Relaxed structures: Pm-3m ZrRu(111) on P21/c NdS2(011)

4 cells of ZrRu(111) on 1 of NdS2(011), with [1-21] along [100]; the film is strained by +1.6% and −2.3% in the plane and +0.5% along its normal. The learned potential PET-MAD placed the film on the substrate, for up to three pairs of terminations. DFT then relaxed up to 6 Å on each side of the interface, with the rest of the substrate held and the rest of the film rigid, and the same atoms of each slab alone.

The interface (28 Nd, 28 Ru, 56 S and 28 Zr atoms), relaxed in r2SCAN+rVV10:
140
Lattice="8.0987 0 0 0.0026 8.9938 0 0 0 51.84" pbc="T T F"
S 6.984 1.406 6.714
Nd 1.528 1.304 6.932
S 4.041 6.246 7.166
S 3.914 2.895 7.548
S 1.1 7.729 7.657
Nd 6.386 7.822 7.707
S 3.979 0.871 8.223
S 7.107 5.065 8.654
Nd 1.906 5.025 8.771
S 4.062 6.959 9.126
Nd 6.237 2.413 9.477
S 1.074 2.338 9.555
Nd 1.794 8.651 10.362
S 6.971 8.692 10.41
S 4.021 4.116 10.896
Nd 6.333 6.008 11.244
S 1.139 5.945 11.339
S 4.059 1.087 11.618
S 4.029 8.001 12.042
Nd 1.816 3.101 12.445
S 7.02 3.181 12.358
S 4.069 5.044 12.815
S 1.075 0.486 13.262
Nd 6.279 0.465 13.379
Nd 1.818 6.835 13.964
S 7.021 6.814 14.081
S 4.027 2.256 14.528
Nd 6.28 4.199 14.899
S 1.076 4.118 14.985
S 4.07 8.293 15.301
S 4.029 6.19 15.648
S 7.02 1.371 15.964
Nd 1.816 1.29 16.051
S 4.069 3.234 16.421
S 1.077 7.67 16.869
Nd 6.281 7.648 16.985
Nd 1.818 5.024 17.57
S 7.021 5.003 17.687
S 4.027 0.445 18.134
Nd 6.28 2.389 18.505
S 1.076 2.308 18.591
S 4.07 6.482 18.908
S 4.029 4.38 19.254
S 7.023 8.555 19.57
Nd 1.819 8.474 19.657
S 4.069 1.423 20.027
S 1.077 5.859 20.475
Nd 6.281 5.838 20.591
Nd 1.817 3.214 21.177
S 7.021 3.193 21.293
S 4.03 7.629 21.741
Nd 6.28 0.578 22.111
S 1.076 0.497 22.198
S 4.07 4.672 22.514
S 4.029 2.57 22.86
S 7.023 6.744 23.177
Nd 1.819 6.663 23.263
S 4.071 8.607 23.634
S 1.077 4.049 24.081
Nd 6.281 4.028 24.198
Nd 1.818 1.404 24.783
S 7.021 1.382 24.899
S 4.03 5.818 25.347
Nd 6.282 7.762 25.717
S 1.079 7.681 25.804
S 3.983 2.861 26.13
S 3.989 0.804 26.708
S 6.97 4.989 26.741
Nd 1.732 4.847 26.759
S 4.016 6.585 27.364
Nd 6.457 2.286 27.561
S 1.184 2.288 27.93
S 6.918 8.642 28.395
Nd 1.788 8.457 28.621
S 0.954 5.824 29.231
S 4.894 3.312 29.501
Nd 6.161 5.919 29.48
Nd 2.153 3.65 30.429
S 3.906 7.31 30.43
Nd 5.539 0.628 30.912
S 2.889 1.203 31.383
S 7.607 7.701 31.4
S 7.821 2.469 31.526
S 5.108 4.69 32.422
Ru 4.123 6.774 32.904
Ru 8.087 0.427 33.035
Ru 3.914 2.726 33.021
Ru 8.086 4.584 32.967
Zr 2.463 0.229 33.638
Zr 6.621 6.978 33.566
Zr 6.529 2.549 33.72
Zr 2.464 4.838 33.695
Ru 5.174 0.267 34.709
Ru 1.171 2.503 34.807
Ru 5.168 4.776 34.793
Ru 1.131 7.028 34.789
Zr 7.87 0.267 35.601
Zr 3.806 2.497 35.615
Zr 7.888 4.773 35.589
Zr 3.867 7.048 35.592
Ru 2.495 0.263 36.605
Ru 6.533 2.53 36.61
Ru 2.525 4.785 36.606
Ru 6.541 7.007 36.599
Zr 5.201 0.275 37.488
Zr 1.143 2.523 37.482
Zr 5.2 4.774 37.537
Zr 1.156 7.019 37.485
Ru 7.909 0.277 38.459
Ru 3.86 2.525 38.459
Ru 7.91 4.774 38.459
Ru 3.861 7.022 38.459
Zr 2.51 0.277 39.404
Zr 6.56 2.525 39.404
Zr 2.511 4.774 39.404
Zr 6.561 7.022 39.404
Ru 5.234 0.275 40.36
Ru 1.185 2.523 40.36
Ru 5.235 4.772 40.36
Ru 1.187 7.02 40.36
Zr 7.941 0.275 41.309
Zr 3.892 2.524 41.309
Zr 7.942 4.772 41.309
Zr 3.893 7.021 41.309
Ru 2.559 0.273 42.268
Ru 6.609 2.522 42.268
Ru 2.56 4.77 42.268
Ru 6.61 7.019 42.268
Zr 5.269 0.273 43.245
Zr 1.22 2.522 43.245
Zr 5.27 4.77 43.245
Zr 1.222 7.019 43.245
Ru 7.966 0.272 43.999
Ru 3.917 2.521 43.999
Ru 7.967 4.769 43.999
Ru 3.918 7.017 43.999
Zr 2.624 0.276 44.95
Zr 6.675 2.524 44.95
Zr 2.626 4.773 44.95
Zr 6.676 7.021 44.95

The slab of P21/c NdS2(011) alone (28 Nd and 56 S atoms), relaxed in r2SCAN+rVV10:
84
Lattice="8.0987 0 0 0.0026 8.9938 0 0 0 38.4" pbc="T T F"
S 6.984 1.406 6.831
Nd 1.528 1.304 7.049
S 4.041 6.246 7.283
S 3.914 2.895 7.665
S 1.1 7.729 7.774
Nd 6.386 7.822 7.824
S 3.979 0.871 8.34
S 7.107 5.065 8.771
Nd 1.906 5.025 8.888
S 4.062 6.959 9.243
Nd 6.237 2.413 9.594
S 1.074 2.338 9.672
Nd 1.794 8.651 10.479
S 6.971 8.692 10.527
S 4.021 4.116 11.013
Nd 6.333 6.008 11.361
S 1.139 5.945 11.456
S 4.059 1.087 11.735
S 4.029 8.001 12.159
S 7.02 3.181 12.475
Nd 1.816 3.101 12.562
S 4.069 5.044 12.932
S 1.075 0.486 13.38
Nd 6.279 0.465 13.496
Nd 1.818 6.835 14.081
S 7.021 6.814 14.198
S 4.027 2.256 14.645
Nd 6.28 4.199 15.015
S 1.076 4.118 15.102
S 4.07 8.293 15.418
S 4.029 6.19 15.765
S 7.02 1.371 16.081
Nd 1.816 1.29 16.168
S 4.069 3.234 16.538
S 1.077 7.67 16.986
Nd 6.281 7.648 17.102
Nd 1.818 5.024 17.687
S 7.021 5.003 17.804
S 4.027 0.445 18.252
Nd 6.28 2.389 18.622
S 1.076 2.308 18.708
S 4.07 6.482 19.025
S 4.029 4.38 19.371
S 7.023 8.555 19.687
Nd 1.819 8.474 19.774
S 4.069 1.423 20.144
S 1.077 5.859 20.592
Nd 6.281 5.838 20.708
Nd 1.817 3.214 21.294
S 7.021 3.193 21.41
S 4.03 7.629 21.858
Nd 6.28 0.578 22.228
S 1.076 0.497 22.315
S 4.07 4.672 22.631
S 4.029 2.57 22.977
S 7.023 6.744 23.294
Nd 1.819 6.663 23.38
S 4.071 8.607 23.75
S 1.077 4.049 24.198
Nd 6.281 4.028 24.315
Nd 1.818 1.404 24.9
S 7.021 1.382 25.016
S 4.03 5.818 25.464
Nd 6.282 7.762 25.834
S 1.079 7.681 25.921
S 4.059 2.873 26.207
S 4.038 0.763 26.603
S 6.985 4.925 26.872
Nd 1.765 4.88 26.989
S 4.081 6.795 27.375
S 1.096 2.183 27.762
Nd 6.285 2.221 27.839
S 7.071 8.539 28.587
Nd 1.877 8.463 28.722
S 4.035 3.911 29.011
Nd 6.174 5.845 29.372
S 0.963 5.827 29.521
S 4.144 1.025 29.922
Nd 1.715 3.038 30.367
S 7.017 3.177 30.451
S 4.242 7.984 30.604
S 4.03 4.668 30.972
Nd 6.615 0.601 31.125
S 1.155 0.489 31.367

The strained slab of Pm-3m ZrRu(111) alone (28 Ru and 28 Zr atoms), relaxed in r2SCAN+rVV10:
56
Lattice="8.0987 0 0 0.0026 8.9938 0 0 0 25.6" pbc="T T F"
Ru 7.863 0.332 6.891
Ru 3.814 2.58 6.891
Ru 7.864 4.828 6.891
Ru 3.815 7.077 6.891
Zr 2.41 0.332 7.475
Zr 6.46 2.58 7.475
Zr 2.411 4.829 7.475
Zr 6.461 7.077 7.475
Ru 5.129 0.332 8.477
Ru 1.08 2.58 8.477
Ru 5.13 4.829 8.477
Ru 1.081 7.077 8.477
Zr 7.827 0.332 9.361
Zr 3.778 2.581 9.361
Zr 7.828 4.829 9.361
Zr 3.779 7.077 9.361
Ru 2.442 0.332 10.338
Ru 6.492 2.58 10.338
Ru 2.443 4.829 10.338
Ru 6.493 7.077 10.338
Zr 5.145 0.332 11.246
Zr 1.097 2.581 11.246
Zr 5.147 4.829 11.246
Zr 1.098 7.078 11.246
Ru 7.858 0.333 12.212
Ru 3.81 2.581 12.212
Ru 7.86 4.829 12.212
Ru 3.811 7.078 12.212
Zr 2.459 0.333 13.156
Zr 6.509 2.581 13.156
Zr 2.461 4.829 13.156
Zr 6.51 7.078 13.156
Ru 5.184 0.331 14.112
Ru 1.135 2.579 14.112
Ru 5.185 4.827 14.112
Ru 1.136 7.076 14.112
Zr 7.89 0.331 15.061
Zr 3.842 2.579 15.061
Zr 7.891 4.828 15.061
Zr 3.843 7.076 15.061
Ru 2.508 0.329 16.02
Ru 6.558 2.578 16.02
Ru 2.51 4.826 16.02
Ru 6.559 7.074 16.02
Zr 5.218 0.329 16.997
Zr 1.17 2.578 16.997
Zr 5.22 4.826 16.997
Zr 1.171 7.074 16.997
Ru 7.915 0.328 17.751
Ru 3.866 2.576 17.751
Ru 7.917 4.825 17.751
Ru 3.868 7.073 17.751
Zr 2.574 0.332 18.702
Zr 6.624 2.58 18.702
Zr 2.575 4.829 18.702
Zr 6.625 7.077 18.702

The interface (28 Nd, 28 Ru, 56 S and 28 Zr atoms), relaxed in r2SCAN+rVV10:
140
Lattice="8.0987 0 0 0.0026 8.9938 0 0 0 51.84" pbc="T T F"
S 6.984 1.406 6.775
Nd 1.528 1.304 6.994
S 4.041 6.246 7.227
S 3.914 2.895 7.61
S 1.1 7.729 7.718
Nd 6.386 7.822 7.768
S 3.979 0.871 8.284
S 7.107 5.065 8.715
Nd 1.906 5.025 8.832
S 4.062 6.959 9.187
Nd 6.237 2.413 9.539
S 1.074 2.338 9.616
Nd 1.794 8.651 10.424
S 6.971 8.692 10.471
S 4.021 4.116 10.957
Nd 6.333 6.008 11.305
S 1.139 5.945 11.4
S 4.059 1.087 11.679
S 4.029 8.001 12.103
S 7.02 3.181 12.419
Nd 1.816 3.101 12.506
S 4.069 5.044 12.876
S 1.075 0.486 13.324
Nd 6.279 0.465 13.44
Nd 1.818 6.835 14.026
S 7.021 6.814 14.142
S 4.027 2.256 14.59
S 1.076 4.118 15.047
Nd 6.28 4.199 14.96
S 4.07 8.293 15.363
S 4.029 6.19 15.709
S 7.02 1.371 16.026
Nd 1.816 1.29 16.112
S 4.069 3.234 16.483
S 1.077 7.67 16.93
Nd 6.281 7.648 17.047
Nd 1.818 5.024 17.632
S 7.021 5.003 17.748
S 4.027 0.445 18.196
Nd 6.28 2.389 18.566
S 1.076 2.308 18.653
S 4.07 6.482 18.969
S 4.029 4.38 19.316
S 7.023 8.555 19.632
Nd 1.819 8.474 19.718
S 4.069 1.423 20.089
S 1.077 5.859 20.536
Nd 6.281 5.838 20.653
Nd 1.817 3.214 21.238
S 7.021 3.193 21.355
S 4.03 7.629 21.802
Nd 6.28 0.578 22.172
S 1.076 0.497 22.259
S 4.07 4.672 22.575
S 4.029 2.57 22.922
S 7.023 6.744 23.238
Nd 1.819 6.663 23.325
S 4.071 8.607 23.695
S 1.077 4.049 24.142
Nd 6.281 4.028 24.259
Nd 1.818 1.404 24.844
S 7.021 1.382 24.961
S 4.03 5.818 25.408
Nd 6.282 7.762 25.779
S 1.079 7.681 25.865
S 4.021 2.829 26.022
S 4.025 0.785 26.654
S 7.094 4.97 26.847
Nd 1.946 4.768 27.014
S 4.071 6.824 27.34
S 1.065 2.188 27.736
Nd 6.267 2.312 27.699
Nd 1.597 8.477 28.444
S 6.833 8.541 28.597
S 4.136 3.915 28.949
Nd 6.195 5.745 29.384
S 1.175 5.89 29.762
S 3.095 0.701 30.421
S 7.099 3.052 30.353
Nd 1.932 3.198 30.435
Nd 5.767 0.555 31.076
S 4.604 7.003 31.482
S 0.31 8.345 32.011
S 4.14 4.126 32.321
Zr 2.164 5.839 32.497
Zr 2.432 0.553 32.899
Zr 6.587 3.177 32.854
Zr 6.577 7.064 33.071
Ru 7.723 0.787 33.873
Ru 3.589 2.596 33.925
Ru 3.77 7.458 33.876
Ru 7.825 5.11 34.044
Zr 5.162 0.645 34.732
Zr 1.099 2.921 34.679
Zr 4.902 5.069 34.762
Zr 1.059 7.393 34.886
Ru 6.425 2.908 35.745
Ru 2.37 0.59 35.79
Ru 2.38 5.155 35.799
Ru 6.416 7.345 35.766
Zr 7.779 0.67 36.65
Zr 3.707 2.852 36.669
Zr 7.75 5.105 36.712
Zr 3.73 7.383 36.703
Ru 5.072 0.629 37.637
Ru 1.022 2.875 37.638
Ru 5.054 5.12 37.63
Ru 0.995 7.381 37.654
Zr 2.352 0.627 38.573
Zr 6.402 2.876 38.573
Zr 2.353 5.124 38.573
Zr 6.403 7.373 38.573
Ru 7.751 0.627 39.518
Ru 3.702 2.876 39.518
Ru 7.752 5.124 39.518
Ru 3.703 7.373 39.518
Zr 5.032 0.627 40.483
Zr 0.984 2.876 40.483
Zr 5.034 5.124 40.483
Zr 0.985 7.373 40.483
Ru 2.317 0.625 41.418
Ru 6.367 2.873 41.418
Ru 2.318 5.121 41.418
Ru 6.369 7.37 41.418
Zr 7.703 0.625 42.362
Zr 3.655 2.874 42.362
Zr 7.705 5.122 42.362
Zr 3.656 7.371 42.362
Ru 5.005 0.623 43.238
Ru 0.956 2.871 43.238
Ru 5.006 5.12 43.238
Ru 0.957 7.368 43.238
Zr 2.281 0.62 44.271
Zr 6.331 2.869 44.271
Zr 2.282 5.117 44.271
Zr 6.332 7.365 44.271
Ru 7.682 0.619 44.833
Ru 3.633 2.868 44.833
Ru 7.683 5.116 44.833
Ru 3.635 7.365 44.833

The strained slab of Pm-3m ZrRu(111) alone (28 Ru and 28 Zr atoms), relaxed in r2SCAN+rVV10:
56
Lattice="8.0987 0 0 0.0026 8.9938 0 0 0 25.6" pbc="T T F"
Zr 2.336 0.711 6.905
Zr 6.386 2.959 6.905
Zr 2.338 5.208 6.905
Zr 6.388 7.456 6.905
Ru 7.692 0.711 7.845
Ru 3.643 2.959 7.845
Ru 7.693 5.208 7.845
Ru 3.645 7.456 7.845
Zr 4.992 0.711 8.623
Zr 0.943 2.96 8.623
Zr 4.993 5.208 8.623
Zr 0.945 7.457 8.623
Ru 2.289 0.712 9.593
Ru 6.339 2.96 9.593
Ru 2.29 5.208 9.593
Ru 6.34 7.457 9.593
Zr 7.676 0.712 10.551
Zr 3.627 2.96 10.551
Zr 7.677 5.209 10.551
Zr 3.628 7.457 10.551
Ru 4.965 0.712 11.518
Ru 0.916 2.961 11.518
Ru 4.966 5.209 11.518
Ru 0.918 7.458 11.518
Zr 2.255 0.712 12.441
Zr 6.306 2.961 12.441
Zr 2.257 5.209 12.441
Zr 6.307 7.458 12.441
Ru 7.655 0.712 13.385
Ru 3.606 2.961 13.385
Ru 7.656 5.209 13.385
Ru 3.607 7.458 13.385
Zr 4.936 0.713 14.35
Zr 0.887 2.961 14.35
Zr 4.937 5.209 14.35
Zr 0.889 7.458 14.35
Ru 2.221 0.71 15.285
Ru 6.271 2.958 15.285
Ru 2.222 5.206 15.285
Ru 6.272 7.455 15.285
Zr 7.607 0.711 16.229
Zr 3.558 2.959 16.229
Zr 7.609 5.207 16.229
Zr 3.56 7.456 16.229
Ru 4.908 0.708 17.106
Ru 0.86 2.956 17.106
Ru 4.91 5.205 17.106
Ru 0.861 7.453 17.106
Zr 2.185 0.705 18.139
Zr 6.234 2.954 18.139
Zr 2.186 5.202 18.139
Zr 6.236 7.451 18.139
Ru 7.586 0.704 18.7
Ru 3.537 2.953 18.7
Ru 7.587 5.201 18.7
Ru 3.539 7.45 18.7
